Relaxed structures: R-3m Pt2Te3(0001) on Fm-3m Ir(110)

4 cells of Pt2Te3(0001) on 5 of Ir(110), with [1-210] along [001]; the film is strained by −2.5% and −4.5% in the plane and +5.8% along its normal. The learned potential PET-MAD placed the film on the substrate, for up to three pairs of terminations. DFT then relaxed up to 6 Å on each side of the interface, with the rest of the substrate held and the rest of the film rigid, and the same atoms of each slab alone.

The interface (45 Ir, 16 Pt and 24 Te atoms), relaxed in r2SCAN+rVV10:
85
Lattice="0 3.8326 0 -13.5503 0 0 0 0 43.2" pbc="T T F"
Ir -13.546 3.831 7.382
Ir -10.835 3.831 7.382
Ir -8.125 3.831 7.382
Ir -5.415 3.831 7.382
Ir -2.705 3.831 7.382
Ir -12.191 1.916 8.581
Ir -9.481 1.916 8.581
Ir -6.771 1.916 8.581
Ir -4.061 1.916 8.581
Ir -1.351 1.916 8.581
Ir -13.549 3.832 9.98
Ir -10.838 3.832 9.98
Ir -8.129 3.832 9.98
Ir -5.418 3.832 9.98
Ir -2.708 3.832 9.98
Ir -12.195 1.916 11.359
Ir -9.485 1.916 11.359
Ir -6.775 1.916 11.359
Ir -4.065 1.916 11.359
Ir -1.355 1.916 11.359
Ir -10.84 0 12.68
Ir -8.13 0 12.68
Ir -5.42 0 12.68
Ir -2.71 0 12.68
Ir 0 0 12.68
Ir -12.204 1.916 14.045
Ir -9.493 1.916 14.036
Ir -6.781 1.916 14.019
Ir -4.065 1.916 14.028
Ir -1.354 1.916 14.043
Ir -10.846 0 15.417
Ir -8.141 0 15.392
Ir -5.428 0 15.373
Ir -2.718 0 15.41
Ir -0.013 0 15.413
Ir -9.493 1.916 16.744
Ir -6.787 1.916 16.731
Ir -4.074 1.916 16.732
Ir -12.196 1.916 16.782
Ir -1.378 1.916 16.792
Ir -8.11 0 18.032
Ir -5.429 0 17.983
Ir -0.015 0 18.025
Ir -10.828 0 18.126
Ir -2.778 0 18.137
Te -10.332 1.917 20.005
Te -3.274 1.916 20.088
Te -6.71 3.832 20.223
Te -13.507 0 20.508
Pt -5.582 1.915 21.665
Pt -12.33 1.916 21.842
Pt -8.93 3.831 21.761
Pt -2.17 3.832 21.841
Te -4.45 3.832 23.137
Te -11.123 0 23.215
Te -7.78 1.915 23.165
Te -1.054 1.915 23.342
Te -10.075 1.916 25.945
Te -3.3 1.916 25.945
Te -13.463 3.832 25.945
Te -6.688 3.832 25.945
Pt -8.927 0 27.25
Pt -2.151 0 27.25
Pt -12.314 1.916 27.25
Pt -5.539 1.916 27.25
Pt -11.172 0 28.776
Pt -4.397 0 28.776
Pt -7.785 1.916 28.776
Pt -1.01 1.916 28.776
Te -10.025 1.916 30.079
Te -3.25 1.916 30.079
Te -13.413 3.832 30.079
Te -6.638 3.832 30.079
Te -12.257 1.908 32.882
Te -5.482 1.908 32.882
Te -8.87 3.824 32.882
Te -2.095 3.824 32.882
Pt -7.723 1.908 34.337
Pt -0.947 1.908 34.337
Pt -11.11 3.824 34.337
Pt -4.335 3.824 34.337
Te -9.963 1.907 35.821
Te -3.188 1.907 35.821
Te -13.351 3.824 35.821
Te -6.576 3.824 35.821

The strained slab of R-3m Pt2Te3(0001) alone (16 Pt and 24 Te atoms), relaxed in r2SCAN+rVV10:
40
Lattice="0 3.8326 0 -13.5503 0 0 0 0 28.8" pbc="T T F"
Te -10.226 1.914 6.633
Te -3.451 1.914 6.634
Te -6.838 3.83 6.633
Te -0.063 3.83 6.634
Pt -12.469 1.914 8.09
Pt -5.693 1.914 8.09
Pt -9.081 3.83 8.089
Pt -2.306 3.83 8.09
Te -7.937 1.914 9.528
Te -1.162 1.914 9.528
Te -11.324 3.83 9.528
Te -4.549 3.83 9.528
Te -13.529 0.002 12.332
Te -6.754 0.002 12.332
Te -10.141 1.919 12.332
Te -3.366 1.919 12.332
Pt -8.992 0.002 13.637
Pt -2.217 0.002 13.637
Pt -12.38 1.919 13.637
Pt -5.605 1.919 13.637
Pt -11.238 0.002 15.162
Pt -4.463 0.002 15.162
Pt -7.85 1.919 15.162
Pt -1.075 1.919 15.162
Te -13.479 0.002 16.466
Te -6.703 0.002 16.466
Te -10.091 1.919 16.466
Te -3.316 1.919 16.466
Te -12.323 1.91 19.268
Te -5.548 1.91 19.268
Te -8.935 3.827 19.268
Te -2.16 3.827 19.268
Pt -7.788 1.911 20.723
Pt -1.013 1.911 20.723
Pt -11.176 3.827 20.723
Pt -4.401 3.827 20.723
Te -10.029 1.91 22.208
Te -3.254 1.91 22.208
Te -13.416 3.826 22.208
Te -6.641 3.826 22.208
